Relaxed crystal structures

Cu3Au3Ta2Te8 (R3m), relaxed in r2SCAN+rVV10:
{"group": "R3m", "cell": {"a": 8.565, "c": 20.963}, "sites": [["Ta", "3a", 0, 0, 0.0065], ["Ta", "3a", 0, 0, 0.5065], ["Cu", "9b", 0.1651, 0.8349, 0.091], ["Au", "9b", 0.8349, 0.1651, 0.9211], ["Te", "3a", 0, 0, 0.1335], ["Te", "9b", 0.1739, 0.8261, 0.9688], ["Te", "3a", 0, 0, 0.6361], ["Te", "9b", 0.1674, 0.8326, 0.4582]]}

AuSbTe (C2/m), relaxed in r2SCAN+rVV10:
{"group": "C2/m", "cell": {"a": 12.418, "b": 4.161, "c": 7.5, "beta": 126.88}, "sites": [["Au", "4i", 0.2482, 0, 0.2498], ["Sb", "4i", 0.1118, 0, 0.4236], ["Te", "4i", 0.4051, 0, 0.1068]]}

AuSbTe (C2/c), relaxed in r2SCAN+rVV10:
{"group": "C2/c", "cell": {"a": 12.055, "b": 4.526, "c": 12.437, "beta": 105.96}, "sites": [["Au", "8f", 0.1282, 0.2237, 0.1274], ["Sb", "8f", 0.03, 0.2194, 0.9046], ["Te", "8f", 0.1995, 0.1506, 0.3543]]}

AuAsTe (C2/c), relaxed in r2SCAN+rVV10:
{"group": "C2/c", "cell": {"a": 11.565, "b": 4.434, "c": 12.045, "beta": 104.74}, "sites": [["Au", "8f", 0.1242, 0.1986, 0.1235], ["As", "8f", 0.0321, 0.2134, 0.9102], ["Te", "8f", 0.1956, 0.1256, 0.3549]]}

Au2SbAsTe2 (Cc), relaxed in r2SCAN+rVV10:
{"group": "Cc", "cell": {"a": 11.823, "b": 4.485, "c": 12.204, "beta": 105.17}, "sites": [["Au", "4a", 0.127, 0.1973, 0.123], ["Au", "4a", 0.8741, 0.7762, 0.8728], ["As", "4a", 0.0328, 0.1776, 0.9101], ["Sb", "4a", 0.9709, 0.7453, 0.0961], ["Te", "4a", 0.1968, 0.1436, 0.3536], ["Te", "4a", 0.8016, 0.8663, 0.644]]}

AgAuAs2Te2 (Cc), relaxed in r2SCAN+rVV10:
{"group": "Cc", "cell": {"a": 11.508, "b": 4.455, "c": 12.211, "beta": 101.23}, "sites": [["Ag", "4a", 0.1252, 0.2333, 0.1245], ["Au", "4a", 0.8593, 0.7959, 0.8642], ["As", "4a", 0.0178, 0.1918, 0.9144], ["As", "4a", 0.9607, 0.8237, 0.068], ["Te", "4a", 0.1851, 0.1282, 0.3522], ["Te", "4a", 0.8041, 0.8346, 0.6401]]}

AgAuSb2Te2 (Cc), relaxed in r2SCAN+rVV10:
{"group": "Cc", "cell": {"a": 12.021, "b": 4.556, "c": 12.531, "beta": 104.25}, "sites": [["Ag", "4a", 0.129, 0.2436, 0.128], ["Au", "4a", 0.8616, 0.7723, 0.8673], ["Sb", "4a", 0.0206, 0.2073, 0.9053], ["Sb", "4a", 0.9637, 0.8001, 0.0847], ["Te", "4a", 0.1928, 0.148, 0.3538], ["Te", "4a", 0.8013, 0.8257, 0.6447]]}

AgSbTe (C2/c), relaxed in r2SCAN+rVV10:
{"group": "C2/c", "cell": {"a": 11.986, "b": 4.585, "c": 12.643, "beta": 103.28}, "sites": [["Ag", "8f", 0.1391, 0.2389, 0.1319], ["Sb", "8f", 0.026, 0.1952, 0.9139], ["Te", "8f", 0.1917, 0.1647, 0.3544]]}

Ag3AuSb4Te4 (Pc), relaxed in r2SCAN+rVV10:
{"group": "Pc", "cell": {"a": 12.012, "b": 4.57, "c": 12.577, "beta": 103.82}, "sites": [["Ag", "2a", 0.131, 0.2392, 0.128], ["Au", "2a", 0.8617, 0.7702, 0.8724], ["Sb", "2a", 0.0222, 0.1996, 0.9076], ["Sb", "2a", 0.9661, 0.7987, 0.0879], ["Te", "2a", 0.19, 0.1622, 0.3527], ["Te", "2a", 0.8039, 0.8279, 0.6503], ["Ag", "2a", 0.6341, 0.7452, 0.1361], ["Ag", "2a", 0.3588, 0.2649, 0.8665], ["Sb", "2a", 0.5219, 0.7047, 0.915], ["Sb", "2a", 0.469, 0.308, 0.0866], ["Te", "2a", 0.6926, 0.6482, 0.3601], ["Te", "2a", 0.3025, 0.3326, 0.643]]}

AgAuAs2Te2 (P-1), relaxed in r2SCAN+rVV10:
{"group": "P-1", "cell": {"a": 6.251, "b": 4.445, "c": 12.153, "alpha": 90.71, "beta": 101.68, "gamma": 67.57}, "sites": [["Ag", "2i", 0.2866, 0.0894, 0.1308], ["As", "2i", 0.0369, 0.1547, 0.9236], ["Te", "2i", 0.361, 0.6598, 0.8517], ["Au", "2i", 0.2376, 0.6804, 0.6229], ["As", "2i", 0.0786, 0.7519, 0.413], ["Te", "2i", 0.4011, 0.9264, 0.3585]]}

AgAuAs2Te2 (P21), relaxed in r2SCAN+rVV10:
{"group": "P2_1", "cell": {"a": 6.117, "b": 6.282, "c": 7.886, "beta": 90.46}, "sites": [["Ag", "2a", 0.0276, 0, 0.7672], ["Au", "2a", 0.5249, 0.5295, 0.7385], ["As", "2a", 0.1032, 0.1307, 0.1448], ["As", "2a", 0.6004, 0.3904, 0.3552], ["Te", "2a", 0.8812, 0.9003, 0.3554], ["Te", "2a", 0.3825, 0.6306, 0.1462]]}

AgAuAs2Te2 (C2), relaxed in r2SCAN+rVV10:
{"group": "C2", "cell": {"a": 11.503, "b": 4.444, "c": 12.224, "beta": 101.23}, "sites": [["Ag", "4c", 0.1324, 0.222, 0.8769], ["Au", "4c", 0.8658, 0.7854, 0.6169], ["As", "4c", 0.025, 0.1827, 0.6677], ["As", "4c", 0.9678, 0.8131, 0.8212], ["Te", "4c", 0.1873, 0.1512, 0.105], ["Te", "4c", 0.807, 0.8565, 0.3931]]}
